Relaxed structures from a DFT study of B substituting for Si at the (011) twin boundary in MnP-type NiSi

They can include metastable forms and reference structures, such as a clean host or a free molecule. Learned potentials proposed many of the starting structures, and made any amorphous part.

A periodic cell (BNi48Si47), relaxed in r2SCAN:
96
Lattice="10.2221 0 0 0 10.034 0 0 0 11.1379" pbc="T T T"
B 0.935 0.835 0.354
Si 6.028 0.837 0.454
Si 0.909 4.134 0.497
Si 6.026 4.178 0.463
Si 6.026 7.53 0.463
Si 0.909 7.573 0.497
Ni 2.476 2.428 1.036
Ni 7.642 2.506 1.039
Ni 7.642 9.201 1.039
Ni 2.476 9.279 1.036
Ni 2.504 5.855 1.051
Ni 7.635 5.854 1.052
Ni 0.014 2.313 1.656
Ni 5.069 2.505 1.729
Ni 5.065 5.854 1.728
Ni 10.185 5.853 1.729
Ni 5.07 9.203 1.729
Ni 0.014 9.394 1.656
Si 3.477 0.837 2.337
Si 8.549 0.837 2.336
Si 3.453 4.153 2.288
Si 8.622 4.152 2.292
Si 3.453 7.556 2.288
Si 8.622 7.557 2.292
Si 1.641 2.486 3.234
Si 6.757 2.515 3.238
Si 1.64 5.854 3.24
Si 6.757 5.854 3.234
Si 1.641 9.222 3.235
Si 6.758 9.193 3.238
Ni 0.042 0.838 3.847
Ni 5.157 0.837 3.841
Ni 0.047 4.164 3.829
Ni 5.143 4.177 3.823
Ni 0.047 7.545 3.828
Ni 5.143 7.532 3.823
Ni 2.605 0.837 4.532
Ni 7.702 0.838 4.52
Ni 2.59 4.176 4.5
Ni 7.713 4.185 4.504
Ni 2.59 7.532 4.501
Ni 7.713 7.522 4.504
Si 4.196 2.512 5.11
Si 9.307 2.51 5.109
Si 4.196 5.854 5.091
Si 9.317 5.854 5.095
Si 4.196 9.197 5.11
Si 9.307 9.198 5.108
Si 0.912 0.837 6.037
Si 6.024 0.837 6.041
Si 0.92 4.178 6.032
Si 6.027 4.181 6.022
Si 0.92 7.53 6.032
Si 6.028 7.526 6.022
Ni 2.517 2.505 6.633
Ni 7.628 2.511 6.624
Ni 2.519 5.854 6.617
Ni 7.63 5.853 6.618
Ni 2.516 9.203 6.633
Ni 7.628 9.198 6.624
Ni 5.07 2.513 7.306
Ni 10.185 2.513 7.302
Ni 5.074 5.854 7.296
Ni 10.185 5.854 7.297
Ni 5.07 9.194 7.306
Ni 10.185 9.194 7.302
Si 3.452 0.837 7.922
Si 8.595 0.838 7.896
Si 3.467 4.183 7.895
Si 8.582 4.183 7.894
Si 3.467 7.525 7.895
Si 8.582 7.525 7.894
Si 1.634 2.514 8.833
Si 6.754 2.508 8.821
Si 1.642 5.854 8.819
Si 6.752 5.854 8.824
Si 1.633 9.194 8.832
Si 6.755 9.199 8.821
Ni 0.057 0.838 9.419
Ni 5.141 0.837 9.404
Ni 0.038 4.186 9.415
Ni 5.146 4.177 9.412
Ni 0.037 7.522 9.415
Ni 5.146 7.532 9.412
Ni 2.503 0.837 10.146
Ni 7.718 0.837 10.084
Ni 2.585 4.181 10.094
Ni 7.714 4.176 10.089
Ni 2.585 7.528 10.094
Ni 7.714 7.532 10.089
Si 4.171 2.492 10.677
Si 9.353 2.473 10.677
Si 4.189 5.854 10.676
Si 9.317 5.854 10.683
Si 4.172 9.216 10.678
Si 9.354 9.236 10.677

A periodic cell (BNi80Si79), relaxed in r2SCAN with the first 24 atoms held:
160
Lattice="5.111 6.4961 0 -5.111 6.4961 0 0 0 28.746" pbc="T T T"
Ni 1.278 2.086 0
Ni -1.278 2.733 0
Ni -1.278 5.334 0
Ni 3.833 5.334 0
Ni -3.833 5.981 0
Ni 1.278 5.981 0
Ni 1.278 8.582 0
Ni -1.278 9.229 0
Si -0.401 0.762 0.951
Si 0.401 4.01 0.951
Si -0.401 7.258 0.951
Si 0.401 10.507 0.951
Si -2.846 5.54 1.96
Si 2.265 5.54 1.96
Si -2.265 8.788 1.96
Si 2.846 8.788 1.96
Si -0.291 2.292 26.787
Si 0.291 5.54 26.787
Si -0.291 8.788 26.787
Si 0.291 12.036 26.787
Si -2.956 4.011 27.796
Si 2.155 4.01 27.796
Si -2.155 7.258 27.796
Si 2.956 7.258 27.796
Ni -1.216 4.214 2.693
Ni -3.891 7.464 2.697
Ni 1.219 7.463 2.695
Ni -1.217 10.711 2.695
Ni 1.319 3.669 3.078
Ni -1.314 6.917 3.075
Ni 3.797 6.917 3.076
Ni 1.318 10.164 3.076
Si -0.343 2.35 3.859
Si 0.349 5.599 3.857
Si -0.346 8.846 3.859
Si 0.351 12.095 3.857
Si -2.183 4.013 4.801
Si 2.929 4.013 4.804
Si -2.916 7.263 4.804
Si 2.193 7.261 4.802
Ni 1.249 2.715 5.613
Ni -1.235 5.963 5.605
Ni 3.877 5.962 5.604
Ni 1.246 9.21 5.604
Ni -1.31 2.132 5.947
Ni -3.786 5.381 5.946
Ni 1.324 5.383 5.945
Ni -1.311 8.63 5.954
Si 0.369 0.831 6.726
Si -0.356 4.081 6.72
Si 0.365 7.329 6.73
Si -0.348 10.576 6.729
Si -2.178 5.724 7.694
Si 2.929 5.723 7.69
Si -2.912 8.962 7.702
Si 2.2 8.972 7.691
Ni 1.25 4.418 8.465
Ni -1.231 7.667 8.501
Ni 3.884 7.673 8.473
Ni 1.256 10.922 8.488
Ni -1.298 3.832 8.804
Ni -3.785 7.081 8.812
Ni 1.324 7.085 8.802
Ni -1.306 10.332 8.808
Si 0.381 2.534 9.634
Si -0.358 5.772 9.617
Si 0.39 9.041 9.607
Si -0.368 12.288 9.603
Si -2.848 4.186 10.577
Si 2.198 4.191 10.559
Si -2.215 7.416 10.585
Si 2.918 7.474 10.56
Ni -3.863 6.105 11.315
Ni 1.25 6.102 11.294
Ni -1.244 9.347 11.301
Ni -1.171 2.915 11.385
Ni 3.773 5.583 11.709
Ni 1.35 8.814 11.712
Ni 1.303 2.444 11.785
Ni -1.205 5.475 11.769
B 0.392 4.288 12.283
Si -0.268 1.002 12.429
Si -0.273 7.465 12.416
Si 0.278 10.726 12.409
Si -2.946 5.717 13.408
Si 2.092 5.707 13.373
Si -2.15 8.967 13.418
Si 2.958 8.964 13.439
Ni 1.202 3.759 14.159
Ni 3.807 6.969 14.344
Ni -1.309 4.391 14.354
Ni -1.288 6.995 14.354
Ni -3.848 7.646 14.365
Ni 1.268 7.641 14.375
Ni 1.266 10.237 14.355
Ni -1.3 10.894 14.353
Si -0.394 2.481 15.296
Si 0.379 5.681 15.261
Si -0.419 8.968 15.304
Si 0.388 12.21 15.303
Si 2.228 4.134 16.212
Si -2.842 4.177 16.303
Si -2.279 7.417 16.316
Si 2.835 7.424 16.306
Ni -1.224 5.502 17.04
Ni 3.853 5.486 17.005
Ni 1.205 8.756 17.024
Ni 1.201 2.235 17.053
Ni -1.325 2.794 17.421
Ni -3.809 6.042 17.427
Ni 1.296 6.029 17.383
Ni -1.345 9.301 17.413
Si -0.369 0.852 18.189
Si 0.34 4.112 18.184
Si -0.348 7.373 18.185
Si 0.319 10.616 18.186
Si -2.193 5.726 19.142
Si 2.903 5.716 19.119
Si -2.936 8.97 19.149
Si 2.173 8.974 19.134
Ni -1.253 3.776 19.941
Ni -3.881 7.022 19.945
Ni 1.232 7.024 19.939
Ni -1.255 10.273 19.942
Ni 1.306 4.363 20.271
Ni -1.323 7.61 20.275
Ni 3.78 7.605 20.27
Ni 1.303 10.859 20.27
Si 0.349 2.415 21.057
Si -0.37 5.663 21.057
Si 0.354 8.914 21.056
Si -0.377 12.159 21.054
Si -2.202 4.041 22.022
Si 2.907 4.039 22.024
Si -2.925 7.289 22.026
Si 2.185 7.287 22.024
Ni -1.247 2.094 22.805
Ni -3.879 5.344 22.803
Ni 1.232 5.343 22.807
Ni -1.245 8.591 22.805
Ni 1.306 2.679 23.142
Ni -1.32 5.927 23.141
Ni 3.79 5.927 23.14
Ni 1.308 9.176 23.14
Si 0.361 0.732 23.944
Si -0.373 3.98 23.944
Si 0.362 7.229 23.945
Si -0.372 10.477 23.944
Si -2.905 5.588 24.892
Si 2.207 5.588 24.893
Si -2.213 8.836 24.893
Si 2.898 8.836 24.893
Ni 1.238 3.661 25.671
Ni -1.242 6.908 25.671
Ni 3.869 6.909 25.671
Ni 1.237 10.157 25.671
Ni -3.777 7.457 26.05
Ni -1.338 4.21 26.05
Ni 1.335 7.458 26.05
Ni -1.338 10.706 26.05

A periodic cell (BNi80Si79), relaxed in r2SCAN with the first 24 atoms held:
160
Lattice="5.111 6.4961 0 -5.111 6.4961 0 0 0 28.746" pbc="T T T"
Ni 1.278 2.086 0
Ni -1.278 2.733 0
Ni -1.278 5.334 0
Ni 3.833 5.334 0
Ni -3.833 5.981 0
Ni 1.278 5.981 0
Ni 1.278 8.582 0
Ni -1.278 9.229 0
Si -0.401 0.762 0.951
Si 0.401 4.01 0.951
Si -0.401 7.258 0.951
Si 0.401 10.507 0.951
Si -2.846 5.54 1.96
Si 2.265 5.54 1.96
Si -2.265 8.788 1.96
Si 2.846 8.788 1.96
Si -0.291 2.292 26.787
Si 0.291 5.54 26.787
Si -0.291 8.788 26.787
Si 0.291 12.036 26.787
Si -2.956 4.011 27.796
Si 2.155 4.01 27.796
Si -2.155 7.258 27.796
Si 2.956 7.258 27.796
Ni -1.219 4.214 2.696
Ni -3.893 7.462 2.697
Ni 1.218 7.462 2.694
Ni -1.218 10.71 2.697
Ni 1.316 3.667 3.077
Ni -1.316 6.915 3.076
Ni 3.795 6.915 3.076
Ni 1.316 10.163 3.077
Si -0.348 2.348 3.857
Si 0.347 5.597 3.857
Si -0.346 8.844 3.857
Si 0.346 12.093 3.859
Si -2.189 4.008 4.804
Si 2.923 4.005 4.804
Si -2.924 7.253 4.805
Si 2.188 7.255 4.802
Ni 1.24 2.705 5.607
Ni -1.242 5.956 5.609
Ni 3.869 5.956 5.608
Ni 1.242 9.204 5.609
Ni -1.318 2.126 5.948
Ni 1.318 5.373 5.945
Ni -1.317 8.619 5.946
Ni -3.796 5.374 5.951
Si 0.357 0.823 6.731
Si -0.361 4.073 6.725
Si 0.366 7.321 6.725
Si -0.364 10.568 6.728
Si -2.192 5.71 7.697
Si 2.921 5.714 7.694
Si -2.919 8.953 7.692
Si 2.195 8.967 7.696
Ni 1.243 4.414 8.472
Ni -1.235 7.655 8.471
Ni 3.865 7.654 8.494
Ni 1.232 10.911 8.481
Ni -1.308 3.833 8.811
Ni -3.81 7.066 8.812
Ni 1.32 7.078 8.814
Ni -1.32 10.327 8.81
Si 0.38 2.535 9.597
Si -0.332 5.774 9.635
Si 0.364 9.027 9.605
Si -0.397 12.264 9.662
Si -2.216 7.41 10.54
Si -2.898 4.164 10.556
Si 2.216 4.223 10.566
Si 2.892 7.422 10.58
Ni -1.216 2.862 11.31
Ni -3.875 6.091 11.315
Ni -1.259 9.348 11.31
Ni 1.267 6.122 11.466
Ni 1.34 2.315 11.698
Ni -1.327 5.537 11.71
Ni 1.329 8.808 11.711
Ni 3.703 5.582 11.848
Si -0.268 0.985 12.424
Si 0.343 4.258 12.44
Si -0.34 7.485 12.388
Si 0.261 10.729 12.42
Si -2.957 5.702 13.433
Si -2.159 8.949 13.426
Si 2.964 8.961 13.399
B 2.168 5.657 13.497
Ni 1.291 7.533 14.137
Ni 3.738 6.909 14.274
Ni 1.268 10.206 14.348
Ni -1.351 10.904 14.311
Ni 1.296 3.74 14.353
Ni -1.262 4.38 14.364
Ni -1.261 6.965 14.365
Ni -3.84 7.628 14.378
Si 0.487 5.709 15.229
Si -0.412 2.428 15.274
Si -0.378 8.94 15.278
Si 0.351 12.19 15.279
Si -2.852 4.186 16.3
Si 2.277 4.168 16.314
Si -2.256 7.434 16.31
Si 2.805 7.406 16.253
Ni 1.21 2.253 17.016
Ni -1.204 5.515 16.99
Ni 3.886 5.508 17.043
Ni 1.224 8.768 17.048
Ni -1.324 2.795 17.388
Ni 1.32 6.048 17.409
Ni -3.804 6.058 17.399
Ni -1.308 9.298 17.419
Si -0.353 0.879 18.183
Si 0.329 4.124 18.175
Si -0.334 7.368 18.181
Si 0.345 10.632 18.195
Si -2.186 5.731 19.112
Si 2.922 5.736 19.143
Si -2.928 8.982 19.128
Si 2.188 8.985 19.14
Ni -1.242 3.787 19.939
Ni -3.867 7.033 19.933
Ni 1.24 7.034 19.943
Ni -1.244 10.282 19.944
Ni 1.31 4.37 20.264
Ni -1.317 7.617 20.262
Ni 3.794 7.622 20.271
Ni 1.319 10.871 20.278
Si 0.363 2.424 21.052
Si -0.365 5.675 21.052
Si 0.361 8.922 21.055
Si -0.363 12.172 21.056
Si -2.193 4.047 22.024
Si 2.914 4.049 22.022
Si -2.916 7.295 22.017
Si 2.194 7.296 22.024
Ni -1.238 2.101 22.804
Ni -3.872 5.35 22.804
Ni 1.237 5.351 22.803
Ni -1.24 8.598 22.8
Ni 1.314 2.685 23.137
Ni -1.314 5.935 23.138
Ni 3.796 5.934 23.141
Ni 1.313 9.183 23.141
Si 0.368 0.738 23.943
Si -0.367 3.986 23.943
Si 0.366 7.236 23.943
Si -0.368 10.483 23.944
Si -2.901 5.59 24.891
Si 2.209 5.59 24.892
Si -2.21 8.838 24.89
Si 2.902 8.839 24.892
Ni 1.24 3.662 25.67
Ni -1.24 6.911 25.671
Ni 3.871 6.91 25.671
Ni 1.24 10.158 25.671
Ni -1.336 4.211 26.05
Ni -3.775 7.458 26.05
Ni -1.337 10.707 26.05
Ni 1.336 7.459 26.05

A slab (BNi80Si79), relaxed in r2SCAN with the first 24 atoms held:
160
Lattice="5.111 6.4961 0 -5.111 6.4961 0 0 0 40.47" pbc="T T F"
Si -0.293 2.347 19.711
Si 0.298 5.595 19.711
Si -0.293 8.843 19.711
Si 0.298 12.091 19.711
Si -2.95 4.055 20.719
Si 2.161 4.055 20.719
Si -2.156 7.303 20.719
Si 2.955 7.303 20.719
Ni 1.278 2.13 21.662
Ni -1.276 2.772 21.68
Ni -1.273 5.379 21.662
Ni 3.838 5.378 21.662
Ni -3.829 6.02 21.68
Ni 1.282 6.02 21.68
Ni 1.278 8.627 21.662
Ni -1.276 9.268 21.68
Si -0.399 0.802 22.62
Si 0.404 4.05 22.62
Si -0.399 7.298 22.62
Si 0.404 10.546 22.62
Si -2.842 5.568 23.636
Si 2.269 5.568 23.636
Si -2.263 8.816 23.636
Si 2.848 8.816 23.636
Si -2.956 5.706 6.501
Si 2.155 5.706 6.501
Si -2.15 8.955 6.502
Si 2.961 8.955 6.502
Ni 1.283 3.76 7.285
Ni -1.279 7.008 7.284
Ni 3.832 7.008 7.284
Ni 1.283 10.256 7.285
Ni -1.343 4.396 7.513
Ni -3.763 7.644 7.512
Ni 1.348 7.644 7.512
Ni -1.343 10.893 7.513
Si -0.347 2.459 8.21
Si 0.352 5.707 8.21
Si -0.347 8.955 8.21
Si 0.352 12.204 8.21
Si -2.886 4.221 9.26
Si 2.226 4.221 9.26
Si -2.221 7.469 9.26
Si 2.89 7.469 9.26
Ni 1.233 2.287 10.026
Ni -1.228 5.535 10.026
Ni 3.883 5.536 10.026
Ni 1.233 8.783 10.026
Ni -1.305 2.863 10.343
Ni -3.801 6.111 10.344
Ni 1.31 6.111 10.344
Ni -1.305 9.359 10.343
Si -0.355 0.926 11.129
Si 0.36 4.174 11.128
Si -0.355 7.422 11.128
Si 0.36 10.67 11.128
Si -2.197 5.814 12.092
Si 2.914 5.814 12.092
Si -2.909 9.062 12.092
Si 2.202 9.062 12.092
Ni -1.236 3.871 12.881
Ni -3.87 7.119 12.881
Ni 1.241 7.119 12.881
Ni -1.236 10.367 12.881
Ni 1.319 4.455 13.208
Ni -1.314 7.703 13.208
Ni 3.797 7.703 13.208
Ni 1.319 10.951 13.208
Si 0.365 2.511 13.998
Si -0.36 5.759 13.997
Si 0.365 9.007 13.998
Si -0.36 12.255 13.998
Si -2.194 4.118 14.962
Si 2.917 4.118 14.961
Si -2.912 7.366 14.962
Si 2.199 7.366 14.961
Ni -1.236 2.173 15.737
Ni -3.87 5.421 15.737
Ni 1.241 5.421 15.736
Ni -1.236 8.669 15.737
Ni 1.317 2.753 16.085
Ni -1.312 6.001 16.085
Ni 3.799 6.001 16.084
Ni 1.317 9.249 16.084
Si 0.368 0.806 16.875
Si -0.363 4.054 16.876
Si 0.369 7.302 16.876
Si -0.364 10.55 16.876
Si -2.904 5.649 17.825
Si 2.207 5.648 17.824
Si -2.202 8.897 17.825
Si 2.908 8.897 17.825
Ni 1.243 3.717 18.601
Ni -1.237 6.965 18.601
Ni 3.874 6.965 18.6
Ni 1.242 10.213 18.6
Ni -1.334 4.271 18.977
Ni -3.772 7.519 18.977
Ni 1.339 7.519 18.977
Ni -1.334 10.767 18.977
Ni -1.216 4.24 24.359
Ni -3.89 7.486 24.353
Ni 1.221 7.487 24.357
Ni -1.214 10.735 24.357
Ni 1.318 3.692 24.741
Ni -1.312 6.94 24.744
Ni 3.798 6.939 24.744
Ni 1.318 10.188 24.745
Si -0.341 2.371 25.511
Si 0.347 5.619 25.514
Si -0.34 8.868 25.519
Si 0.345 12.116 25.517
Si -2.185 4.019 26.468
Si 2.922 4.019 26.466
Si -2.917 7.265 26.462
Si 2.188 7.269 26.465
Ni 1.241 2.714 27.257
Ni -1.234 5.962 27.264
Ni 3.867 5.964 27.269
Ni 1.244 9.216 27.274
Ni -1.318 2.134 27.592
Ni -3.79 5.383 27.599
Ni 1.318 5.382 27.597
Ni -1.316 8.633 27.599
Si 0.353 0.83 28.367
Si -0.343 4.071 28.385
Si 0.356 7.327 28.381
Si -0.353 10.575 28.381
Si -2.19 5.684 29.338
Si 2.911 5.675 29.348
Si -2.92 8.94 29.339
Si 2.204 8.936 29.351
Ni -1.253 7.635 30.131
Ni 3.857 7.611 30.132
Ni 1.254 10.868 30.137
Ni 1.248 4.374 30.165
Ni -1.319 3.801 30.448
Ni -3.786 7.027 30.422
Ni 1.333 7.048 30.446
Ni -1.326 10.29 30.442
Si 0.341 2.456 31.169
Si -0.348 5.765 31.182
Si 0.335 8.981 31.216
Si -0.332 12.22 31.221
Si -2.906 3.959 32.281
Si 2.249 3.98 32.311
Si -2.232 7.238 32.278
Si 2.9 7.201 32.287
Ni -1.163 2.687 32.964
Ni 1.178 5.849 32.967
Ni -3.89 5.908 32.964
Ni -1.195 9.153 32.98
Ni 1.238 2.104 33.186
B 0.327 3.978 33.245
Ni -1.228 5.228 33.153
Ni 3.869 5.272 33.22
Ni 1.282 8.507 33.19
Si -0.392 0.74 33.942
Si -0.407 7.198 33.934
Si 0.429 10.456 34.008

A slab (BNi80Si79), relaxed in r2SCAN with the first 24 atoms held:
160
Lattice="5.111 6.4961 0 -5.111 6.4961 0 0 0 40.47" pbc="T T F"
Si -0.293 2.347 19.711
Si 0.298 5.595 19.711
Si -0.293 8.843 19.711
Si 0.298 12.091 19.711
Si -2.95 4.055 20.719
Si 2.161 4.055 20.719
Si -2.156 7.303 20.719
Si 2.955 7.303 20.719
Ni 1.278 2.13 21.662
Ni -1.276 2.772 21.68
Ni -1.273 5.379 21.662
Ni 3.838 5.378 21.662
Ni -3.829 6.02 21.68
Ni 1.282 6.02 21.68
Ni 1.278 8.627 21.662
Ni -1.276 9.268 21.68
Si -0.399 0.802 22.62
Si 0.404 4.05 22.62
Si -0.399 7.298 22.62
Si 0.404 10.546 22.62
Si -2.842 5.568 23.636
Si 2.269 5.568 23.636
Si -2.263 8.816 23.636
Si 2.848 8.816 23.636
Si -2.956 5.697 6.5
Si 2.155 5.697 6.5
Si -2.151 8.946 6.501
Si 2.961 8.945 6.501
Ni 1.283 3.75 7.284
Ni -1.279 6.998 7.283
Ni 3.832 6.998 7.283
Ni 1.283 10.246 7.284
Ni -1.343 4.387 7.512
Ni -3.764 7.635 7.511
Ni 1.348 7.635 7.511
Ni -1.343 10.883 7.512
Si -0.347 2.45 8.21
Si 0.351 5.698 8.21
Si -0.347 8.946 8.209
Si 0.352 12.194 8.21
Si -2.886 4.212 9.259
Si 2.225 4.212 9.26
Si -2.221 7.46 9.259
Si 2.89 7.46 9.259
Ni 1.233 2.278 10.025
Ni -1.229 5.526 10.026
Ni 3.883 5.526 10.026
Ni 1.233 8.774 10.026
Ni -1.305 2.853 10.343
Ni -3.801 6.101 10.343
Ni 1.31 6.101 10.343
Ni -1.305 9.35 10.343
Si -0.355 0.917 11.128
Si 0.36 4.165 11.128
Si -0.355 7.413 11.128
Si 0.36 10.661 11.128
Si -2.197 5.807 12.092
Si 2.914 5.807 12.092
Si -2.909 9.055 12.092
Si 2.202 9.054 12.092
Ni -1.237 3.863 12.881
Ni -3.87 7.112 12.88
Ni 1.241 7.112 12.88
Ni -1.237 10.36 12.88
Ni 1.318 4.448 13.207
Ni -1.314 7.696 13.207
Ni 3.797 7.696 13.208
Ni 1.318 10.944 13.207
Si 0.365 2.504 13.997
Si -0.36 5.752 13.997
Si 0.365 9 13.997
Si -0.36 12.248 13.997
Si -2.194 4.113 14.961
Si 2.917 4.113 14.961
Si -2.912 7.361 14.961
Si 2.199 7.361 14.961
Ni -1.236 2.168 15.737
Ni -3.87 5.416 15.737
Ni 1.241 5.416 15.736
Ni -1.237 8.664 15.737
Ni 1.317 2.748 16.084
Ni -1.312 5.996 16.084
Ni 3.799 5.996 16.084
Ni 1.317 9.245 16.084
Si 0.368 0.802 16.875
Si -0.363 4.05 16.876
Si 0.368 7.298 16.875
Si -0.364 10.546 16.875
Si -2.903 5.647 17.824
Si 2.208 5.647 17.824
Si -2.203 8.896 17.825
Si 2.908 8.895 17.825
Ni 1.242 3.716 18.601
Ni -1.238 6.964 18.6
Ni 3.873 6.964 18.6
Ni 1.243 10.212 18.6
Ni -1.333 4.27 18.977
Ni -3.773 7.518 18.976
Ni 1.338 7.517 18.976
Ni -1.333 10.766 18.976
Ni -1.216 4.241 24.361
Ni -3.891 7.484 24.354
Ni 1.221 7.489 24.354
Ni -1.215 10.737 24.362
Ni 1.319 3.691 24.741
Ni -1.311 6.939 24.743
Ni 3.798 6.939 24.745
Ni 1.318 10.188 24.745
Si -0.343 2.373 25.515
Si 0.349 5.62 25.512
Si -0.343 8.869 25.517
Si 0.344 12.114 25.521
Si -2.184 4.02 26.472
Si 2.925 4.022 26.47
Si -2.916 7.261 26.462
Si 2.199 7.282 26.465
Ni 1.244 2.716 27.253
Ni -1.232 5.958 27.265
Ni 3.866 5.961 27.283
Ni 1.238 9.222 27.268
Ni -1.311 2.148 27.602
Ni -3.8 5.377 27.604
Ni 1.324 5.392 27.589
Ni -1.324 8.637 27.595
Si 0.367 0.838 28.355
Si -0.296 4.07 28.416
Si 0.353 7.334 28.359
Si -0.361 10.562 28.426
Si -2.197 5.656 29.325
Si 2.197 8.932 29.343
Si -2.926 8.974 29.348
Si 2.9 5.666 29.355
Ni -1.269 7.617 30.095
Ni 3.882 7.621 30.094
Ni 1.254 10.857 30.154
Ni 1.272 4.381 30.293
Ni -1.305 3.762 30.445
Ni -3.78 7.028 30.411
Ni 1.323 7.042 30.412
Ni -1.366 10.294 30.501
Si -0.376 5.746 31.131
Si -0.342 12.231 31.149
Si 0.393 2.474 31.204
Si 0.305 8.96 31.185
Si -2.197 7.105 32.232
Si 2.916 7.158 32.199
Si -2.888 3.843 32.271
B 2.227 3.83 32.383
Ni 1.27 5.733 32.716
Ni -1.169 2.552 32.94
Ni -3.911 5.786 32.864
Ni -1.322 9.099 32.854
Ni 3.733 5.104 33.013
Ni 1.311 1.901 33.13
Ni -1.237 5.154 33.103
Ni 1.252 8.393 33.126
Si 0.537 3.887 33.717
Si 0.315 10.347 33.84
Si -0.404 0.562 33.875
Si -0.368 7.075 33.895

A slab (BNi80Si79), relaxed in r2SCAN with the first 24 atoms held:
160
Lattice="5.111 6.4961 0 -5.111 6.4961 0 0 0 40.47" pbc="T T F"
Si -0.293 2.347 19.711
Si 0.298 5.595 19.711
Si -0.293 8.843 19.711
Si 0.298 12.091 19.711
Si -2.95 4.055 20.719
Si 2.161 4.055 20.719
Si -2.156 7.303 20.719
Si 2.955 7.303 20.719
Ni 1.278 2.13 21.662
Ni -1.276 2.772 21.68
Ni -1.273 5.379 21.662
Ni 3.838 5.378 21.662
Ni -3.829 6.02 21.68
Ni 1.282 6.02 21.68
Ni 1.278 8.627 21.662
Ni -1.276 9.268 21.68
Si -0.399 0.802 22.62
Si 0.404 4.05 22.62
Si -0.399 7.298 22.62
Si 0.404 10.546 22.62
Si -2.842 5.568 23.636
Si 2.269 5.568 23.636
Si -2.263 8.816 23.636
Si 2.848 8.816 23.636
Si -2.97 5.589 6.536
Si 2.927 8.73 6.64
Si -2.173 8.812 6.586
Si 2.178 5.614 6.663
Ni 1.285 10.114 7.343
Ni 1.262 3.611 7.357
Ni -1.3 6.872 7.365
Ni -1.371 4.251 7.534
Ni 3.779 6.871 7.634
Ni -3.796 7.524 7.618
Ni -1.345 10.746 7.591
Ni 1.408 7.476 7.873
Si 0.306 5.543 8.222
Si 0.376 12.052 8.243
Si -0.392 2.336 8.318
Si -0.334 8.817 8.278
Si -2.88 4.153 9.301
Si 2.218 4.165 9.302
Si -2.23 7.418 9.324
B 2.908 7.484 9.41
Ni 3.844 5.581 9.966
Ni 1.221 2.237 10.081
Ni -1.233 5.48 10.06
Ni 1.327 8.696 10.059
Ni 1.361 6.133 10.248
Ni -1.31 2.809 10.383
Ni -3.818 6.061 10.372
Ni -1.305 9.316 10.368
Si -0.416 0.879 11.107
Si 0.373 4.177 11.13
Si -0.325 7.381 11.127
Si 0.339 10.63 11.121
Si -2.201 5.804 12.107
Si 2.892 5.781 12.056
Si 2.205 9.045 12.121
Si -2.909 9.053 12.119
Ni -1.232 3.865 12.888
Ni -3.882 7.11 12.871
Ni 1.249 7.101 12.89
Ni -1.235 10.348 12.891
Ni 1.324 4.439 13.222
Ni -1.308 7.687 13.21
Ni 3.796 7.679 13.213
Ni 1.313 10.942 13.2
Si 0.359 2.495 13.999
Si -0.354 5.746 14.002
Si 0.367 8.997 14.001
Si -0.364 12.238 13.988
Si -2.196 4.114 14.961
Si 2.918 4.111 14.969
Si -2.915 7.357 14.956
Si 2.195 7.361 14.968
Ni -1.237 2.167 15.741
Ni -3.872 5.413 15.735
Ni 1.241 5.413 15.744
Ni -1.238 8.661 15.739
Ni 1.315 2.745 16.086
Ni -1.312 5.997 16.085
Ni 3.8 5.999 16.077
Ni 1.317 9.244 16.088
Si 0.37 0.799 16.874
Si -0.366 4.048 16.877
Si 0.368 7.297 16.879
Si -0.365 10.546 16.875
Si -2.903 5.647 17.823
Si 2.21 5.648 17.826
Si -2.203 8.896 17.825
Si 2.908 8.896 17.827
Ni 1.242 3.717 18.599
Ni -1.238 6.964 18.6
Ni 3.874 6.965 18.599
Ni 1.242 10.213 18.601
Ni -1.334 4.271 18.978
Ni -3.773 7.518 18.975
Ni 1.339 7.518 18.98
Ni -1.333 10.766 18.978
Ni -1.215 4.239 24.355
Ni -3.89 7.486 24.355
Ni 1.221 7.486 24.355
Ni -1.215 10.735 24.355
Ni 1.318 3.692 24.743
Ni -1.312 6.94 24.743
Ni 3.799 6.94 24.744
Ni 1.318 10.188 24.743
Si -0.339 2.371 25.516
Si 0.346 5.619 25.516
Si -0.339 8.867 25.516
Si 0.346 12.115 25.516
Si -2.186 4.018 26.464
Si 2.925 4.018 26.465
Si -2.919 7.266 26.465
Si 2.192 7.266 26.464
Ni 1.244 2.715 27.268
Ni -1.238 5.963 27.268
Ni 3.873 5.963 27.267
Ni 1.244 9.211 27.267
Ni -1.315 2.132 27.596
Ni -3.79 5.38 27.596
Ni 1.321 5.38 27.596
Ni -1.315 8.628 27.597
Si 0.357 0.827 28.377
Si -0.351 4.075 28.377
Si 0.357 7.323 28.377
Si -0.351 10.571 28.377
Si -2.192 5.676 29.346
Si 2.919 5.676 29.346
Si -2.913 8.923 29.346
Si 2.198 8.924 29.346
Ni 1.252 4.366 30.131
Ni -1.246 7.614 30.132
Ni 3.865 7.614 30.132
Ni 1.252 10.862 30.132
Ni -1.32 3.785 30.44
Ni -3.785 7.033 30.439
Ni 1.326 7.034 30.44
Ni -1.32 10.281 30.439
Si 0.34 2.473 31.211
Si -0.333 5.721 31.211
Si 0.34 8.97 31.211
Si -0.333 12.217 31.211
Si -2.898 3.956 32.263
Si 2.213 3.956 32.263
Si -2.207 7.203 32.263
Si 2.904 7.203 32.263
Ni -1.206 2.643 32.954
Ni -3.899 5.892 32.954
Ni 1.212 5.892 32.955
Ni -1.206 9.14 32.954
Ni 1.279 2.009 33.191
Ni -1.272 5.257 33.19
Ni 3.839 5.257 33.19
Ni 1.279 8.505 33.191
Si -0.4 0.707 33.966
Si 0.406 3.955 33.966
Si -0.4 7.203 33.966
Si 0.406 10.451 33.966
